Relaxed structures from a DFT study of SiFN(CH3)2 adsorbed on Si-terminated NiSi2(111)

They can include metastable forms and reference structures, such as a clean host or a free molecule. Learned potentials proposed many of the starting structures, and made any amorphous part.

A slab (C2FH6NNi36Si73), relaxed in rev-vdW-DF2 with the first 54 atoms held:
119
Lattice="11.5344 0 0 -5.7672 9.9891 0 0 0 27.5" pbc="T T F"
Si 0 2.22 6
Si 3.845 2.22 6
Si 7.69 2.22 6
Si -1.922 5.55 6
Si 1.922 5.55 6
Si 5.767 5.55 6
Si -3.845 8.879 6
Si 0 8.879 6
Si 3.845 8.879 6
Ni 1.922 1.11 6.785
Ni 5.767 1.11 6.785
Ni 9.612 1.11 6.785
Ni 0 4.44 6.785
Ni 3.845 4.44 6.785
Ni 7.69 4.44 6.785
Ni -1.922 7.769 6.785
Ni 1.922 7.769 6.785
Ni 5.767 7.769 6.785
Si 0 0 7.57
Si 3.845 0 7.57
Si 7.69 0 7.57
Si -1.922 3.33 7.57
Si 1.922 3.33 7.57
Si 5.767 3.33 7.57
Si -3.845 6.659 7.57
Si 0 6.659 7.57
Si 3.845 6.659 7.57
Si 1.922 1.11 9.139
Si 5.767 1.11 9.139
Si 9.612 1.11 9.139
Si 0 4.44 9.139
Si 3.845 4.44 9.139
Si 7.69 4.44 9.139
Si -1.922 7.769 9.139
Si 1.922 7.769 9.139
Si 5.767 7.769 9.139
Ni 0 0 9.924
Ni 3.845 0 9.924
Ni 7.69 0 9.924
Ni -1.922 3.33 9.924
Ni 1.922 3.33 9.924
Ni 5.767 3.33 9.924
Ni -3.845 6.659 9.924
Ni 0 6.659 9.924
Ni 3.845 6.659 9.924
Si 0 2.22 10.709
Si 3.845 2.22 10.709
Si 7.69 2.22 10.709
Si -1.922 5.55 10.709
Si 1.922 5.55 10.709
Si 5.767 5.55 10.709
Si -3.845 8.879 10.709
Si 0 8.879 10.709
Si 3.845 8.879 10.709
Si -1.897 3.304 12.274
Si 1.959 3.309 12.281
Si 5.799 3.311 12.277
Si -3.824 6.647 12.272
Si 0.035 6.65 12.274
Si 3.886 6.652 12.276
Si -5.741 9.957 12.276
Si -1.891 9.971 12.277
Si 1.952 9.972 12.274
Ni -1.909 5.542 13.042
Ni 0.027 2.169 13.052
Ni 3.881 2.199 13.054
Ni 7.723 2.198 13.062
Ni 5.801 5.53 13.071
Ni 1.98 5.551 13.052
Ni -3.811 8.859 13.071
Ni 0.036 8.861 13.062
Ni 3.87 8.865 13.088
Si 0.036 4.419 13.681
Si 1.964 1.088 13.862
Si 5.802 1.09 13.859
Si 9.638 1.091 13.882
Si 3.885 4.415 13.861
Si 7.725 4.416 13.855
Si -1.885 7.751 13.855
Si 1.952 7.757 13.882
Si 5.8 7.75 13.861
Si 0.034 2.157 15.448
Si 3.917 2.178 15.442
Si -1.858 5.512 15.42
Si 1.994 5.551 15.448
Si 7.72 2.18 15.45
Si 5.83 5.511 15.455
Si -3.78 8.845 15.456
Si 0.05 8.873 15.45
Si 3.884 8.857 15.472
Ni 0.098 4.383 15.895
Ni 1.982 1.087 16.174
Ni 5.812 1.084 16.176
Ni 9.651 1.095 16.208
Ni 3.895 4.4 16.173
Ni 7.762 4.399 16.162
Ni -1.851 7.726 16.162
Ni 1.956 7.742 16.208
Ni 5.824 7.737 16.16
Si 1.939 3.321 16.87
Si 5.826 3.308 16.911
Si -3.779 6.622 16.912
Si 3.904 6.632 16.895
Si -1.874 9.949 16.91
Si -5.714 9.952 16.895
Si 1.96 9.967 16.926
Si -1.823 3.34 16.978
Si 0.04 6.568 16.977
Si -0.336 4.634 18.328
N 1.281 3.703 18.704
H 0.277 1.836 18.962
H 2.395 5.507 18.957
C 1.014 2.458 19.485
C 2.225 4.558 19.482
H 1.947 1.884 19.593
H 3.189 4.038 19.591
F -0.794 4.9 19.876
H 0.621 2.733 20.475
H 1.792 4.762 20.473

A slab (C2FH6NNi36Si73), relaxed in rev-vdW-DF2 with the first 54 atoms held:
119
Lattice="11.5344 0 0 -5.7672 9.9891 0 0 0 27.5" pbc="T T F"
Si 0 2.22 6
Si 3.845 2.22 6
Si 7.69 2.22 6
Si -1.922 5.55 6
Si 1.922 5.55 6
Si 5.767 5.55 6
Si -3.845 8.879 6
Si 0 8.879 6
Si 3.845 8.879 6
Ni 1.922 1.11 6.785
Ni 5.767 1.11 6.785
Ni 9.612 1.11 6.785
Ni 0 4.44 6.785
Ni 3.845 4.44 6.785
Ni 7.69 4.44 6.785
Ni -1.922 7.769 6.785
Ni 1.922 7.769 6.785
Ni 5.767 7.769 6.785
Si 0 0 7.57
Si 3.845 0 7.57
Si 7.69 0 7.57
Si -1.922 3.33 7.57
Si 1.922 3.33 7.57
Si 5.767 3.33 7.57
Si -3.845 6.659 7.57
Si 0 6.659 7.57
Si 3.845 6.659 7.57
Si 1.922 1.11 9.139
Si 5.767 1.11 9.139
Si 9.612 1.11 9.139
Si 0 4.44 9.139
Si 3.845 4.44 9.139
Si 7.69 4.44 9.139
Si -1.922 7.769 9.139
Si 1.922 7.769 9.139
Si 5.767 7.769 9.139
Ni 0 0 9.924
Ni 3.845 0 9.924
Ni 7.69 0 9.924
Ni -1.922 3.33 9.924
Ni 1.922 3.33 9.924
Ni 5.767 3.33 9.924
Ni -3.845 6.659 9.924
Ni 0 6.659 9.924
Ni 3.845 6.659 9.924
Si 0 2.22 10.709
Si 3.845 2.22 10.709
Si 7.69 2.22 10.709
Si -1.922 5.55 10.709
Si 1.922 5.55 10.709
Si 5.767 5.55 10.709
Si -3.845 8.879 10.709
Si 0 8.879 10.709
Si 3.845 8.879 10.709
Si -1.885 3.314 12.275
Si 1.955 3.33 12.273
Si 5.787 3.316 12.273
Si -3.808 6.645 12.281
Si 0.05 6.631 12.273
Si 3.873 6.64 12.276
Si -5.728 9.973 12.28
Si -1.894 9.968 12.279
Si 1.953 9.959 12.274
Ni 0.043 2.219 13.049
Ni 3.866 2.211 13.044
Ni -1.867 5.528 13.05
Ni 5.794 5.529 13.049
Ni 0.04 8.841 13.045
Ni 3.876 8.854 13.048
Ni 7.716 2.196 13.052
Ni 1.971 5.535 13.13
Ni -3.809 8.861 13.067
Si 5.782 1.077 13.775
Si 9.66 1.089 13.794
Si 7.732 4.431 13.797
Si 1.959 1.097 13.854
Si 0.04 4.42 13.909
Si 3.899 4.41 13.916
Si -1.878 7.743 13.856
Si 5.797 7.743 13.851
Si 1.962 7.765 13.914
Si 0.077 2.198 15.443
Si 3.878 2.195 15.443
Si 7.717 2.173 15.411
Si -1.85 5.532 15.443
Si 5.827 5.524 15.443
Si 0.049 8.827 15.443
Si 3.908 8.85 15.441
Si 1.985 5.525 15.525
Si -3.782 8.853 15.453
Ni 5.765 1.046 16.024
Ni 9.685 1.091 16.059
Ni 7.764 4.418 16.061
Ni 1.969 1.085 16.162
Ni 0.045 4.402 16.245
Ni 3.933 4.401 16.244
Ni -1.867 7.727 16.163
Ni 5.824 7.739 16.154
Ni 1.988 7.773 16.245
Si 1.987 3.288 16.932
Si 9.617 3.269 16.915
Si -3.794 6.613 16.874
Si 0.048 6.643 16.929
Si 3.92 6.64 16.918
Si -5.727 9.964 16.87
Si -1.869 9.959 16.902
Si 7.738 0.105 16.99
Si 5.934 3.226 16.991
Si 7.383 1.981 18.496
N 9.048 2.941 18.775
H 10.16 1.144 19.025
H 8.044 4.801 19.024
C 10.027 2.109 19.532
C 8.814 4.205 19.531
H -0.536 2.629 19.568
H -1.786 4.788 19.568
F 6.972 1.741 20.052
H 9.657 1.946 20.554
H 8.487 3.965 20.553
